Relaxed surfaces of MgCuGaSn3As6 (P-42m)

Miller indices refer to the conventional cell with roughly a = 5.9 Å, c = 17.4 Å. A slab's termination, or an adsorbate's site, needn't be the most stable one. Unless it was free, the lattice is the bulk crystal's, which may come from another functional.

A (103) slab (24 As, 4 Cu, 4 Ga, 4 Mg and 12 Sn atoms), relaxed in RPBE with the first 24 atoms held:
48
Lattice="6.0375 0 0 0 25.6158 0 0 0 21.1465" pbc="T T F"
As 4.314 10.692 5.84
As 4.369 15.127 5.798
As 4.398 23.592 5.938
As 4.246 6.272 5.953
As 4.353 19.064 6.047
As 4.32 1.896 6.13
Mg 5.574 8.514 6.514
Sn 5.542 12.855 6.467
Sn 5.58 4.104 6.648
Cu 5.544 17.053 6.588
Sn 5.556 21.309 6.575
Cu 5.531 25.547 6.697
As 1.461 17.256 7.976
As 1.454 0.067 8.078
Sn 3.019 15.048 8.118
As 1.504 8.503 8.25
Mg 3.019 10.674 8.222
As 1.504 12.845 8.194
Ga 3.019 19.267 8.168
Sn 3.019 23.482 8.222
Ga 3.019 2.081 8.276
Sn 3.019 6.301 8.326
As 1.454 21.282 8.366
As 1.461 4.093 8.467
As 4.539 19.486 10.213
As 4.596 2.328 10.303
Sn 5.974 17.172 10.258
Sn 5.958 25.589 10.326
As 4.626 10.717 10.369
As 4.505 14.943 10.404
As 4.597 23.253 10.448
As 4.629 6.103 10.537
Sn 6.024 8.437 10.478
Mg 0.18 12.888 10.53
Cu 0.146 21.315 10.486
Cu 0.185 4.166 10.591
Ga 2.604 23.496 11.923
Sn 2.59 2.24 12.023
Ga 2.64 6.323 12.031
Sn 2.522 19.414 11.961
Sn 2.704 10.733 12.146
Mg 2.551 15.081 12.132
As 1.12 17.289 12.672
As 1.259 21.577 12.688
As 1.329 25.573 12.659
As 1.303 4.375 12.789
As 1.441 8.414 12.782
As 1.416 12.785 12.933

A (103) slab with OH added as an adsorbate (24 As, 4 Cu, 4 Ga, 1 H, 4 Mg, 1 O and 12 Sn atoms), relaxed in RPBE with the first 24 atoms held:
50
Lattice="6.0375 0 0 0 25.6158 0 0 0 21.1465" pbc="T T F"
As 1.38 8.392 5.848
As 1.297 12.801 5.846
As 1.358 25.556 5.942
As 1.213 4.336 6.02
As 1.18 17.268 5.985
As 1.212 21.544 6.109
Sn 2.608 10.725 6.489
Sn 2.633 2.215 6.578
Ga 2.573 6.313 6.632
Mg 2.552 15.036 6.61
Sn 2.582 19.399 6.699
Ga 2.596 23.477 6.736
As 4.576 6.159 8.113
Cu 0 4.224 8.244
Sn 0 8.435 8.186
As 4.584 23.338 8.225
Sn 0 0.001 8.29
As 4.534 10.646 8.254
Mg 0 12.809 8.29
As 4.534 14.972 8.326
Cu 0 21.394 8.336
As 4.584 2.28 8.355
Sn 0 17.182 8.394
As 4.576 19.458 8.467
As 1.448 4.095 10.186
As 1.543 21.297 10.246
Sn 3.032 6.259 10.414
As 1.513 8.489 10.411
As 1.592 12.83 10.424
Ga 3.069 2.149 10.495
Sn 3.042 23.551 10.498
As 1.429 0.144 10.563
Mg 3.134 10.644 10.61
Sn 3.064 15.095 10.598
Ga 3.07 19.247 10.563
As 1.43 17.275 10.691
Sn 5.644 21.313 12.028
Cu 5.598 25.434 11.998
Cu 5.563 17.088 12.127
Mg 5.627 8.449 12.207
Sn 5.653 12.847 12.171
Sn 5.877 4.115 12.371
As 4.435 1.868 12.538
As 4.382 19.106 12.684
As 4.259 6.24 12.755
As 4.401 23.537 12.791
As 4.46 10.708 12.933
As 4.432 15.114 12.896
H 1.799 4.538 13.924
O 0.943 4.095 14.067

A (103) slab with OH added as an adsorbate (24 As, 4 Cu, 4 Ga, 1 H, 4 Mg, 1 O and 12 Sn atoms), relaxed in RPBE with the first 24 atoms held:
50
Lattice="6.0375 0 0 0 25.6158 0 0 0 21.1465" pbc="T T F"
As 4.314 10.692 5.84
As 4.369 15.127 5.798
As 4.398 23.592 5.938
As 4.246 6.272 5.953
As 4.353 19.064 6.047
As 4.32 1.896 6.13
Mg 5.574 8.514 6.514
Sn 5.542 12.855 6.467
Sn 5.58 4.104 6.648
Cu 5.544 17.053 6.588
Sn 5.556 21.309 6.575
Cu 5.531 25.547 6.697
As 1.461 17.256 7.976
As 1.454 0.067 8.078
Sn 3.019 15.048 8.118
As 1.504 8.503 8.25
Mg 3.019 10.674 8.222
As 1.504 12.845 8.194
Ga 3.019 19.267 8.168
Sn 3.019 23.482 8.222
Ga 3.019 2.081 8.276
Sn 3.019 6.301 8.326
As 1.454 21.282 8.366
As 1.461 4.093 8.467
As 4.533 19.477 10.208
As 4.536 2.283 10.306
Sn 5.969 17.166 10.261
Sn 6 0.014 10.36
As 4.611 10.709 10.372
As 4.497 14.939 10.39
As 4.599 23.294 10.437
Cu 0.058 4.171 10.479
As 4.579 6.11 10.53
Sn 6.004 8.421 10.468
Mg 0.163 12.868 10.534
Cu 0.109 21.334 10.462
Sn 2.5 19.405 11.938
Ga 2.601 23.513 11.921
Ga 2.565 6.26 12.014
Sn 2.669 10.687 12.127
Mg 2.545 15.052 12.131
Sn 2.826 2.119 12.371
As 1.254 4.287 12.615
As 1.123 17.267 12.663
As 1.26 21.567 12.651
As 1.311 25.516 12.689
As 1.403 8.385 12.776
As 1.412 12.764 12.921
O 3.969 1.854 14.029
H 4.525 2.633 14.2

A (103) slab with OH added as an adsorbate (24 As, 4 Cu, 4 Ga, 1 H, 4 Mg, 1 O and 12 Sn atoms), relaxed in RPBE with the first 24 atoms held:
50
Lattice="6.0375 0 0 0 25.6158 0 0 0 21.1465" pbc="T T F"
As 1.38 8.392 5.848
As 1.297 12.801 5.846
As 1.358 25.556 5.942
As 1.213 4.336 6.02
As 1.18 17.268 5.985
As 1.212 21.544 6.109
Sn 2.608 10.725 6.489
Sn 2.633 2.215 6.578
Ga 2.573 6.313 6.632
Mg 2.552 15.036 6.61
Sn 2.582 19.399 6.699
Ga 2.596 23.477 6.736
As 4.576 6.159 8.113
Cu 0 4.224 8.244
Sn 0 8.435 8.186
As 4.584 23.338 8.225
Sn 0 0.001 8.29
As 4.534 10.646 8.254
Mg 0 12.809 8.29
As 4.534 14.972 8.326
Cu 0 21.394 8.336
As 4.584 2.28 8.355
Sn 0 17.182 8.394
As 4.576 19.458 8.467
As 1.443 4.095 10.191
As 1.548 21.3 10.244
Sn 3.032 6.259 10.417
As 1.518 8.491 10.408
As 1.592 12.833 10.426
Ga 3.062 2.145 10.49
Sn 3.043 23.557 10.496
As 1.424 0.141 10.565
Mg 3.137 10.645 10.611
Sn 3.065 15.097 10.597
Ga 3.073 19.25 10.563
As 1.433 17.279 10.689
Sn 5.647 21.32 12.023
Cu 5.583 25.463 12.002
Cu 5.568 17.084 12.128
Mg 5.645 8.449 12.213
Sn 5.652 12.851 12.172
Sn 5.859 4.155 12.372
As 4.419 1.891 12.537
As 4.39 19.11 12.681
As 4.248 6.262 12.76
As 4.405 23.546 12.785
As 4.467 10.709 12.934
As 4.428 15.117 12.898
H 1.777 3.946 13.986
O 0.875 4.291 14.094

A (103) slab (24 As, 4 Cu, 4 Ga, 4 Mg and 12 Sn atoms), relaxed in RPBE with the first 24 atoms held:
48
Lattice="6.0375 0 0 0 25.6158 0 0 0 21.1465" pbc="T T F"
As 1.38 8.392 5.848
As 1.297 12.801 5.846
As 1.358 25.556 5.942
As 1.213 4.336 6.02
As 1.18 17.268 5.985
As 1.212 21.544 6.109
Sn 2.608 10.725 6.489
Sn 2.633 2.215 6.578
Ga 2.573 6.313 6.632
Mg 2.552 15.036 6.61
Sn 2.582 19.399 6.699
Ga 2.596 23.477 6.736
As 4.576 6.159 8.113
Cu 0 4.224 8.244
Sn 0 8.435 8.186
As 4.584 23.338 8.225
Sn 0 0.001 8.29
As 4.534 10.646 8.254
Mg 0 12.809 8.29
As 4.534 14.972 8.326
Cu 0 21.394 8.336
As 4.584 2.28 8.355
Sn 0 17.182 8.394
As 4.576 19.458 8.467
As 1.52 4.096 10.147
As 1.559 21.302 10.239
Sn 3.008 6.333 10.372
As 1.512 8.547 10.403
As 1.583 12.844 10.424
Ga 3.053 2.049 10.463
Sn 3.055 23.548 10.501
As 1.406 0.097 10.588
Mg 3.147 10.698 10.619
Sn 3.07 15.112 10.611
Ga 3.063 19.246 10.559
As 1.418 17.284 10.703
Sn 5.629 4.121 11.952
Sn 5.646 21.323 12.006
Cu 5.519 25.56 12.01
Cu 5.54 17.048 12.126
Mg 5.622 8.507 12.175
Sn 5.656 12.854 12.189
As 4.361 1.939 12.586
As 4.425 19.106 12.645
As 4.287 6.263 12.714
As 4.46 23.566 12.759
As 4.452 10.711 12.947
As 4.432 15.091 12.918
